Relaxed structures from a DFT study of Mg on Al's site at the antiphase boundary on (110) in AlAs (F-43m)

They can include metastable forms and reference structures, such as a clean host or a free molecule. Learned potentials proposed many of the starting structures, and made any amorphous part.

A guest at one site (Al107As108Mg, charge -1), relaxed in r2SCAN:
216
Lattice="0 11.3577 0 -12.0466 0 0 0 0 36.3408" pbc="T T T"
Al -10.039 3.057 0.905
Al -6.023 3.057 0.906
Al -2.008 3.057 0.905
As -8.031 4.476 0.889
As -4.016 4.476 0.889
As 0 4.475 0.887
Al -10.039 8.736 0.905
Al -6.023 8.735 0.906
Al -2.008 8.736 0.905
As -8.031 10.155 0.889
As -4.016 10.155 0.889
As 0 10.155 0.889
Al -8.031 0.22 2.889
Al -4.016 0.22 2.889
Al 0 0.22 2.889
As -10.039 1.638 2.922
As -6.023 1.639 2.923
As -2.008 1.637 2.922
Al -8.032 5.898 2.89
Al -4.015 5.898 2.89
Al 0 5.899 2.885
As -10.039 7.317 2.922
As -6.023 7.316 2.923
As -2.008 7.317 2.922
Al -10.039 3.077 4.932
Al -6.023 3.079 4.933
Al -2.008 3.077 4.932
As -8.032 4.485 4.88
As -4.015 4.485 4.88
As 0 4.483 4.871
Al -10.039 8.759 4.931
Al -6.023 8.757 4.932
Al -2.008 8.759 4.931
As -8.03 10.163 4.877
As -4.017 10.163 4.877
As 0 10.164 4.878
As -10.038 1.543 6.89
As -6.023 1.548 6.891
As -2.009 1.543 6.89
As -10.04 7.228 6.889
As -6.023 7.225 6.891
As -2.007 7.228 6.889
Al -8.03 0.085 6.985
Al -4.017 0.085 6.985
Al 0 0.084 6.987
Al -8.033 5.767 6.987
Al -4.014 5.767 6.987
Al 0 5.765 6.974
Al 0 4.175 8.947
Al -8.036 4.179 8.969
Al -4.011 4.179 8.969
Al -8.029 9.857 8.968
Al -4.018 9.857 8.968
Al 0 9.858 8.972
As -10.04 2.716 9.054
As -6.023 2.726 9.053
As -2.007 2.715 9.054
As -10.038 8.397 9.055
As -6.024 8.392 9.058
As -2.009 8.397 9.055
Al -10.039 1.19 11.034
Al -6.024 1.196 11.024
Al -2.008 1.189 11.034
As 0 5.45 11.035
Al -6.023 6.846 11.021
Al -10.042 6.859 11.022
Al -2.005 6.859 11.023
As -8.036 5.448 11.07
As -4.011 5.448 11.07
As -8.026 11.145 11.06
As -4.021 11.145 11.06
As 0 11.141 11.067
As -10.046 2.622 13.035
As -6.024 2.624 13.032
As -2.001 2.622 13.035
As -10.027 8.321 13.003
As -6.024 8.282 13.015
As -2.02 8.322 13.003
Al -8.016 9.714 13.046
Al -4.031 9.714 13.046
Al -8.038 4.036 13.076
Al -4.009 4.036 13.076
Al 0 4.067 13.058
Al 0 9.723 13.065
As 0 5.523 14.982
Al -10.053 6.889 15.021
Al -6.024 6.86 15.047
Al -1.994 6.889 15.02
As -8.018 11.114 15.045
As -4.029 11.114 15.045
Al -10.017 1.185 15.064
Al -6.023 1.191 15.054
Al -2.03 1.185 15.064
As -8.042 5.461 15.066
As -4.005 5.461 15.066
As 0 11.141 15.059
As -9.975 2.558 17.06
As -6.024 2.622 17.06
As -2.072 2.558 17.06
Al -8.041 4.006 17.06
Al -4.006 4.006 17.06
Mg 0 4.043 17.06
As -10.04 8.292 17.06
As -6.023 8.286 17.06
As -2.007 8.292 17.06
Al -8.032 9.706 17.06
Al -4.015 9.706 17.06
Al 0 9.715 17.06
Al -10.017 1.185 19.056
Al -6.023 1.191 19.066
Al -2.03 1.185 19.056
As -8.042 5.461 19.053
As -4.005 5.461 19.053
As 0 5.522 19.138
Al -10.053 6.89 19.099
Al -6.024 6.86 19.072
Al -1.994 6.89 19.099
As -8.018 11.114 19.075
As -4.029 11.115 19.075
As 0 11.141 19.061
Al -8.038 4.036 21.044
Al -4.009 4.036 21.044
As -10.046 2.622 21.085
As -6.024 2.624 21.088
As -2.001 2.622 21.085
Al 0 4.067 21.062
As -10.027 8.322 21.116
As -6.024 8.282 21.104
As -2.02 8.322 21.116
Al -8.016 9.714 21.074
Al -4.031 9.714 21.074
Al 0 9.723 21.055
As -8.036 5.449 23.049
As -4.011 5.449 23.049
Al -10.039 1.19 23.085
Al -6.023 1.196 23.095
Al -2.008 1.19 23.085
As 0 5.45 23.084
Al -6.023 6.846 23.099
Al -10.042 6.86 23.097
Al -2.005 6.859 23.097
As -8.026 11.145 23.06
As -4.021 11.145 23.06
As 0 11.141 23.053
As -10.04 2.716 25.066
As -6.024 2.726 25.067
As -2.007 2.716 25.066
As -10.038 8.397 25.064
As -6.023 8.392 25.062
As -2.009 8.397 25.064
Al 0 9.858 25.147
Al -8.036 4.18 25.151
Al -4.011 4.179 25.151
Al 0 4.175 25.173
Al -8.029 9.857 25.151
Al -4.018 9.857 25.151
Al -8.03 0.085 27.134
Al -4.017 0.085 27.134
Al 0 0.084 27.132
Al -8.033 5.767 27.132
Al -4.014 5.767 27.132
Al 0 5.765 27.146
As -10.038 1.544 27.23
As -6.023 1.548 27.228
As -2.009 1.544 27.23
As -10.04 7.228 27.231
As -6.023 7.225 27.229
As -2.007 7.228 27.231
Al -10.039 3.077 29.187
Al -6.023 3.079 29.187
Al -2.008 3.077 29.187
As -8.032 4.485 29.239
As -4.015 4.485 29.239
As 0 4.483 29.249
Al -10.039 8.759 29.189
Al -6.023 8.757 29.188
Al -2.008 8.759 29.189
As -8.03 10.163 29.242
As -4.017 10.163 29.242
As 0 10.164 29.241
Al -8.031 0.22 31.231
Al -4.016 0.22 31.231
Al 0 0.22 31.23
As -10.039 1.638 31.197
As -6.023 1.639 31.197
As -2.008 1.638 31.197
Al -8.032 5.898 31.229
Al -4.015 5.898 31.229
Al 0 5.899 31.234
As -10.039 7.317 31.197
As -6.023 7.316 31.197
As -2.008 7.317 31.197
Al -10.039 3.057 33.214
Al -6.023 3.057 33.214
Al -2.008 3.057 33.214
As -8.031 4.476 33.23
As -4.016 4.476 33.23
As 0 4.475 33.233
Al -10.039 8.736 33.214
Al -6.023 8.735 33.214
Al -2.008 8.736 33.214
As -8.031 10.155 33.231
As -4.016 10.155 33.231
As 0 10.155 33.231
Al -8.031 0.217 35.23
Al -4.016 0.217 35.23
Al 0 0.217 35.23
As -10.039 1.638 35.23
As -6.023 1.639 35.23
As -2.008 1.638 35.23
Al -8.031 5.896 35.23
Al -4.015 5.896 35.23
Al 0 5.896 35.23
As -10.039 7.318 35.23
As -6.023 7.317 35.23
As -2.008 7.318 35.23
